Relaxed surfaces of Ti4CN3 (R-3m)

Miller indices refer to the conventional cell with roughly a = 3.0 Å, c = 29.6 Å. A slab's termination, or an adsorbate's site, needn't be the most stable one. Unless it was free, the lattice is the bulk crystal's, which may come from another functional.

A (01-18) slab (4 C, 12 N and 16 Ti atoms), relaxed in r2SCAN:
32
Lattice="3.0079 0 0 0 12.0456 0 0 0 21.125" pbc="T T F"
N 0 5.977 7.344
C 0 9.062 7.308
N 0 0.062 7.372
N 0 3.019 7.363
Ti 1.504 7.538 7.446
Ti 1.504 1.524 7.525
Ti 1.504 4.522 7.518
Ti 1.504 10.548 7.487
N 1.504 1.519 9.474
N 1.504 4.513 9.467
Ti 0 6.051 9.537
C 1.504 7.542 9.459
Ti 0 9.031 9.535
N 1.504 10.569 9.452
Ti 0 0.029 9.558
Ti 0 3.006 9.555
Ti 1.504 1.502 11.567
Ti 1.504 4.545 11.59
Ti 1.504 7.525 11.588
Ti 1.504 10.57 11.57
N 0 0.012 11.651
N 0 3.007 11.673
C 0 6.035 11.666
N 0 9.063 11.658
Ti 0 0.007 13.6
Ti 0 3.028 13.638
Ti 0 9.054 13.607
Ti 0 6.038 13.679
N 1.504 1.469 13.753
C 1.504 4.514 13.817
N 1.504 7.599 13.781
N 1.504 10.557 13.762

A (01-18) slab with CO added as an adsorbate (9 C, 24 N, 1 O and 32 Ti atoms), relaxed in r2SCAN with the first 32 atoms held:
66
Lattice="6.0157 0 0 0 12.0456 0 0 0 21.125" pbc="T T F"
N 0 0.062 6.122
N 3.008 0.062 6.122
N 0 3.019 6.113
N 3.008 3.019 6.113
N 0 5.977 6.094
N 3.008 5.977 6.094
C 0 9.062 6.058
C 3.008 9.062 6.058
Ti 1.504 7.538 6.196
Ti 4.512 7.538 6.196
Ti 1.504 10.548 6.237
Ti 4.512 10.548 6.237
Ti 1.504 1.524 6.275
Ti 4.512 1.524 6.275
Ti 1.504 4.522 6.268
Ti 4.512 4.522 6.268
N 1.504 1.519 8.224
N 4.512 1.519 8.224
N 1.504 4.513 8.217
N 4.512 4.513 8.217
C 1.504 7.542 8.209
C 4.512 7.542 8.209
N 1.504 10.569 8.202
N 4.512 10.569 8.202
Ti 0 0.029 8.308
Ti 3.008 0.029 8.308
Ti 0 3.006 8.305
Ti 3.008 3.006 8.305
Ti 0 6.051 8.287
Ti 3.008 6.051 8.287
Ti 0 9.031 8.285
Ti 3.008 9.031 8.285
Ti 1.506 1.503 10.316
Ti 4.51 1.503 10.316
Ti 1.515 7.517 10.35
Ti 4.5 7.517 10.35
Ti 1.508 10.57 10.318
Ti 4.508 10.57 10.318
N 0 0.012 10.396
N 3.008 0.012 10.397
N 0 3.009 10.416
N 3.008 3.01 10.422
Ti 1.517 4.557 10.357
Ti 4.499 4.557 10.357
C 0 6.036 10.421
C 3.008 6.036 10.391
N 0 9.065 10.402
N 3.008 9.062 10.405
Ti 0 0.006 12.346
Ti 3.008 0.003 12.348
Ti 0 3.027 12.384
Ti 3.008 3.008 12.385
Ti 0 6.044 12.431
Ti 0 9.055 12.351
Ti 3.008 9.062 12.357
N 1.505 1.466 12.502
N 4.511 1.466 12.502
Ti 3.008 6.033 12.495
N 1.493 7.613 12.522
N 4.523 7.613 12.522
N 1.504 10.559 12.508
N 4.512 10.559 12.508
C 1.495 4.502 12.57
C 4.521 4.502 12.571
C 3.004 5.732 14.673
O 3.001 5.425 15.768

A (01-18) slab with CO added as an adsorbate (9 C, 24 N, 1 O and 32 Ti atoms), relaxed in r2SCAN with the first 32 atoms held:
66
Lattice="6.0157 0 0 0 12.0456 0 0 0 21.125" pbc="T T F"
N 0 0.062 6.122
N 3.008 0.062 6.122
N 0 3.019 6.113
N 3.008 3.019 6.113
N 0 5.977 6.094
N 3.008 5.977 6.094
C 0 9.062 6.058
C 3.008 9.062 6.058
Ti 1.504 7.538 6.196
Ti 4.512 7.538 6.196
Ti 1.504 10.548 6.237
Ti 4.512 10.548 6.237
Ti 1.504 1.524 6.275
Ti 4.512 1.524 6.275
Ti 1.504 4.522 6.268
Ti 4.512 4.522 6.268
N 1.504 1.519 8.224
N 4.512 1.519 8.224
N 1.504 4.513 8.217
N 4.512 4.513 8.217
C 1.504 7.542 8.209
C 4.512 7.542 8.209
N 1.504 10.569 8.202
N 4.512 10.569 8.202
Ti 0 0.029 8.308
Ti 3.008 0.029 8.308
Ti 0 3.006 8.305
Ti 3.008 3.006 8.305
Ti 0 6.051 8.287
Ti 3.008 6.051 8.287
Ti 0 9.031 8.285
Ti 3.008 9.031 8.285
Ti 1.485 1.507 10.319
Ti 4.514 1.512 10.305
Ti 1.493 7.526 10.342
Ti 4.521 7.523 10.332
Ti 1.503 10.57 10.315
Ti 4.515 10.569 10.316
N 3.005 0.008 10.394
N 6.011 0.01 10.395
N 3.005 3.002 10.421
N 6.011 2.998 10.426
Ti 1.489 4.536 10.379
Ti 4.528 4.541 10.377
C 0.002 6.041 10.434
C 3.008 6.036 10.411
N 0 9.067 10.401
N 3.008 9.069 10.4
Ti 3.004 9.059 12.349
Ti 2.997 12.032 12.342
Ti 6.014 12.031 12.349
Ti 3.047 2.985 12.376
Ti 3.041 6.075 12.416
Ti 0.005 9.083 12.355
N 1.502 1.444 12.502
N 4.509 1.465 12.515
Ti 5.979 2.939 12.491
C 4.461 4.508 12.52
Ti 5.977 6.138 12.519
N 1.511 7.621 12.514
N 4.509 7.606 12.537
N 1.501 10.555 12.503
N 4.51 10.557 12.506
C 1.537 4.535 12.586
C 0.696 4.41 13.768
O 0.425 5.395 14.521

A (01-18) slab with CO added as an adsorbate (9 C, 24 N, 1 O and 32 Ti atoms), relaxed in r2SCAN with the first 32 atoms held:
66
Lattice="6.0157 0 0 0 12.0456 0 0 0 21.125" pbc="T T F"
N 0 0.062 6.122
N 3.008 0.062 6.122
N 0 3.019 6.113
N 3.008 3.019 6.113
N 0 5.977 6.094
N 3.008 5.977 6.094
C 0 9.062 6.058
C 3.008 9.062 6.058
Ti 1.504 7.538 6.196
Ti 4.512 7.538 6.196
Ti 1.504 10.548 6.237
Ti 4.512 10.548 6.237
Ti 1.504 1.524 6.275
Ti 4.512 1.524 6.275
Ti 1.504 4.522 6.268
Ti 4.512 4.522 6.268
N 1.504 1.519 8.224
N 4.512 1.519 8.224
N 1.504 4.513 8.217
N 4.512 4.513 8.217
C 1.504 7.542 8.209
C 4.512 7.542 8.209
N 1.504 10.569 8.202
N 4.512 10.569 8.202
Ti 0 0.029 8.308
Ti 3.008 0.029 8.308
Ti 0 3.006 8.305
Ti 3.008 3.006 8.305
Ti 0 6.051 8.287
Ti 3.008 6.051 8.287
Ti 0 9.031 8.285
Ti 3.008 9.031 8.285
Ti 1.504 1.502 10.314
Ti 4.512 1.497 10.303
Ti 1.504 4.543 10.307
Ti 4.512 4.548 10.346
Ti 1.504 7.531 10.34
Ti 4.512 7.537 10.319
Ti 1.504 10.572 10.309
Ti 4.512 10.567 10.313
N 3.009 0.005 10.396
N 6.015 0.005 10.396
N 0.003 3.003 10.417
N 3.005 3.003 10.417
C 0.001 6.039 10.416
C 3.007 6.039 10.416
N 0.002 9.07 10.402
N 3.006 9.07 10.402
Ti 0.008 12.033 12.345
Ti 3 12.033 12.345
Ti 3.084 2.936 12.364
Ti 5.939 2.936 12.364
Ti 3.076 6.122 12.412
Ti 5.947 6.122 12.412
Ti 0.008 9.078 12.354
Ti 3 9.078 12.354
N 1.504 1.473 12.509
N 4.512 1.484 12.51
N 1.504 7.604 12.541
N 4.512 7.583 12.531
N 1.504 10.558 12.513
N 4.512 10.558 12.508
C 4.512 4.515 12.565
C 1.504 4.514 12.839
C 1.5 4.504 14.148
O 1.497 4.495 15.328
